Relaxed structures: In0.1875Al0.375Ga0.4375As/In0.25Al0.25Ga0.5As0.8125Sb0.1875 on GaAs(001)

Each layer is strained to the substrate's lattice, and an alloy is one quasirandom cell.

A superlattice of the two layers (Al14As44Ga22In12Sb4), relaxed in r2SCAN:
96
Lattice="7.9917 0 0 0 7.9917 0 0 0 35.5708" pbc="T T T"
In 0.019 0.029 0.695
Ga 3.973 0.029 0.746
In 7.973 3.971 0.735
Ga 4.001 3.959 0.823
As 5.903 0.007 2.222
As 2.087 0.029 2.263
As 2.061 3.966 2.295
As 5.918 3.984 2.306
Al 2.028 1.985 3.706
Ga 5.945 1.97 3.684
Ga 2.038 6.004 3.651
Ga 5.947 6.016 3.661
As 7.98 1.897 5.036
As 7.99 6.087 5.01
As 3.991 5.999 5.132
As 3.992 1.993 5.155
Al 7.986 7.982 6.545
Ga 4 4.002 6.552
In 7.989 4.001 6.553
Al 3.995 7.987 6.556
As 2.005 7.991 7.966
As 5.981 7.989 7.973
As 2.106 3.996 8.067
As 5.888 3.993 8.069
Al 2.043 1.971 9.427
Al 5.948 1.971 9.435
Al 2.04 6.02 9.421
Ga 5.942 6.014 9.43
As 0.002 1.991 10.738
As 0 6.003 10.734
As 3.994 1.969 10.92
As 3.989 6.023 10.915
Ga 3.994 4.002 12.312
In 0.012 4.002 12.359
Ga 4.004 7.987 12.376
In 7.986 7.988 12.387
As 5.878 4.001 13.836
As 2.124 4.007 13.862
As 2.111 7.985 13.889
As 5.884 7.991 13.911
Al 2.072 2.006 15.256
Ga 5.912 2.033 15.274
Ga 2.079 5.992 15.3
Ga 5.923 5.964 15.285
As 0.007 2.033 16.521
As 7.989 5.967 16.575
As 3.978 2.039 16.789
As 4.013 5.965 16.832
In 7.93 0.029 18.132
Ga 4.05 0.026 18.168
In 0.047 3.973 18.234
Al 3.973 3.978 18.301
As 5.902 0.104 19.716
As 5.927 3.893 19.721
Sb 2.079 7.99 19.817
As 2.085 3.992 19.872
Ga 5.94 2.006 21.245
In 5.971 5.99 21.216
Al 2.023 2.071 21.371
Al 2.023 5.915 21.367
As 7.942 1.946 22.673
As 4.022 2.031 22.79
As 3.951 5.956 22.827
As 0.051 6.053 22.767
Ga 7.913 0.029 24.192
Ga 4.061 7.985 24.156
In 0.001 3.972 24.314
Ga 4.01 4.002 24.265
Sb 2.021 7.983 25.717
As 5.957 7.972 25.685
As 2.133 4.017 25.806
As 5.873 4.01 25.789
Ga 5.872 1.984 27.119
Ga 2.165 2.069 27.22
Ga 5.945 5.996 27.201
Al 2.046 5.918 27.324
Sb 7.99 2.032 28.571
As 7.959 5.939 28.591
As 4.043 2.019 28.746
As 4.035 5.982 28.771
Ga 4.049 0.018 30.151
Al 4.019 3.989 30.233
In 7.93 7.91 30.253
In 0.003 4.055 30.385
As 5.857 0.084 31.766
As 5.851 3.927 31.805
As 2.162 4.016 31.843
Sb 2.127 7.97 31.865
Ga 5.896 2 33.28
In 5.882 6.012 33.321
Al 2.053 2.108 33.352
Al 2.101 5.882 33.403
As 7.956 2.02 34.597
As 0.075 5.977 34.697
As 3.991 2.023 34.867
As 3.918 5.963 35.01
